Relaxed surfaces of NaSmS2 (R-3m)

Miller indices refer to the conventional cell with roughly a = 4.1 Å, c = 19.9 Å. A slab's termination, or an adsorbate's site, needn't be the most stable one. Unless it was free, the lattice is the bulk crystal's, which may come from another functional.

A (10-14) slab (5 Na, 10 S and 5 Sm atoms), relaxed in r2SCAN:
20
Lattice="4.0636 0 0 0 8.1265 0 0 0 27.0856" pbc="T T F"
S 0 4.195 7.697
Na 2.032 2.1 7.807
Sm 2.032 6.01 7.947
S 0 7.988 7.854
Sm 0 0.041 10.637
Na 0 4.056 10.636
S 2.032 6.194 10.635
S 2.032 1.956 10.734
S 0 0.095 13.46
Sm 2.032 2.031 13.543
Na 2.032 6.095 13.543
S 0 3.968 13.626
Na 0 0.007 16.45
S 2.032 2.107 16.352
Sm 0 4.022 16.449
S 2.032 5.995 16.45
Sm 2.032 6.179 19.139
S 0 4.201 19.232
Na 2.032 1.962 19.278
S 0 7.994 19.389

A (0001) slab (4 Na, 8 S and 4 Sm atoms), relaxed in r2SCAN:
16
Lattice="4.0636 0 0 0 7.0383 0 0 0 28.73" pbc="T T F"
Na 0 0.05 8.167
S 0 2.324 9.548
S 2.032 5.904 9.458
Sm 0 4.67 11.001
Sm 2.032 1.202 11.096
S 2.032 3.561 12.58
S 0 7.006 12.603
Na 0 2.347 14.374
Na 2.032 5.864 14.356
S 2.032 1.205 16.127
S 0 4.65 16.15
Sm 0 7.01 17.634
Sm 2.032 3.541 17.729
S 2.032 5.887 19.182
S 0 2.307 19.273
Na 2.032 1.123 20.563

A (10-17) slab (14 Na, 28 S and 14 Sm atoms), relaxed in r2SCAN:
56
Lattice="8.1271 0 0 -2.0318 10.557 0 0 0 30.9424" pbc="T T F"
Na 6.094 10.167 7.896
S -0.039 8.401 8.379
S 4.103 8.398 8.381
Sm 2.03 6.604 8.994
Sm 6.098 6.547 9.077
S 0.021 4.746 9.284
S 4.042 4.762 9.297
Na 2.061 2.886 10.012
Na 6.062 2.878 10.006
S -0.002 0.758 10.479
S 4.065 0.766 10.586
Sm 0.023 9.439 10.964
Sm 4.041 9.435 10.966
S 2.029 7.534 11.523
S 6.098 7.548 11.571
Na 0.008 5.468 12.153
Na 4.056 5.473 12.156
S 2.029 3.456 12.813
S 6.098 3.458 12.804
Sm -0.001 1.571 13.242
Sm 4.064 1.562 13.258
S -0.009 10.24 13.68
S 4.073 10.238 13.684
Na 2.029 8.224 14.375
Na 6.098 8.226 14.376
S 0.004 6.197 15.031
S 4.06 6.187 15.003
Sm 2.033 4.299 15.476
Sm 6.094 4.305 15.467
S -0.004 2.407 15.912
S 4.067 2.416 15.939
Na 2.029 0.377 16.567
Na 6.098 0.38 16.568
S 2.023 8.922 17.259
S 6.104 8.92 17.262
Sm 0.001 7.032 17.701
Sm 4.063 7.042 17.685
S 2.029 5.145 18.138
S 6.099 5.147 18.13
Na -0.008 3.135 18.789
Na 4.071 3.131 18.786
S 2.029 1.056 19.371
S 6.098 1.069 19.419
Sm 2.055 9.725 19.976
Sm 6.072 9.722 19.978
S 4.062 7.838 20.357
S 0.002 7.845 20.463
Na 2.065 5.726 20.936
Na 6.066 5.718 20.93
S 4.085 3.842 21.646
S -0.021 3.857 21.658
Sm 6.097 2 21.948
Sm 2.029 2.056 21.865
S 0.039 0.203 22.563
S 4.024 0.205 22.561
Na 0.001 8.993 23.046

A (1 0 -1 10) slab (7 Na, 14 S and 7 Sm atoms), relaxed in r2SCAN:
28
Lattice="4.0636 0 0 0 13.4769 0 0 0 27.3881" pbc="T T F"
S 0 2.176 7.8
Sm 2.032 0.539 8.68
Na 0 7.171 8.764
S 0 12.219 9.281
S 2.032 5.52 9.399
Sm 0 3.638 10.054
Na 2.032 10.603 10.337
S 2.032 1.934 11.019
S 0 8.544 11.153
Na 0 0.012 11.953
Sm 2.032 6.696 11.958
S 0 4.941 12.662
S 2.032 11.59 12.977
Na 2.032 3.063 13.694
Sm 0 9.802 13.694
S 2.032 8.013 14.412
S 0 1.185 14.726
Na 0 6.114 15.436
Sm 2.032 12.907 15.43
S 0 11.059 16.235
S 2.032 4.192 16.369
Na 2.032 9 17.051
Sm 0 2.488 17.334
S 2.032 0.606 17.989
S 0 7.384 18.107
Na 0 12.432 18.624
Sm 2.032 5.587 18.708
S 0 3.95 19.588
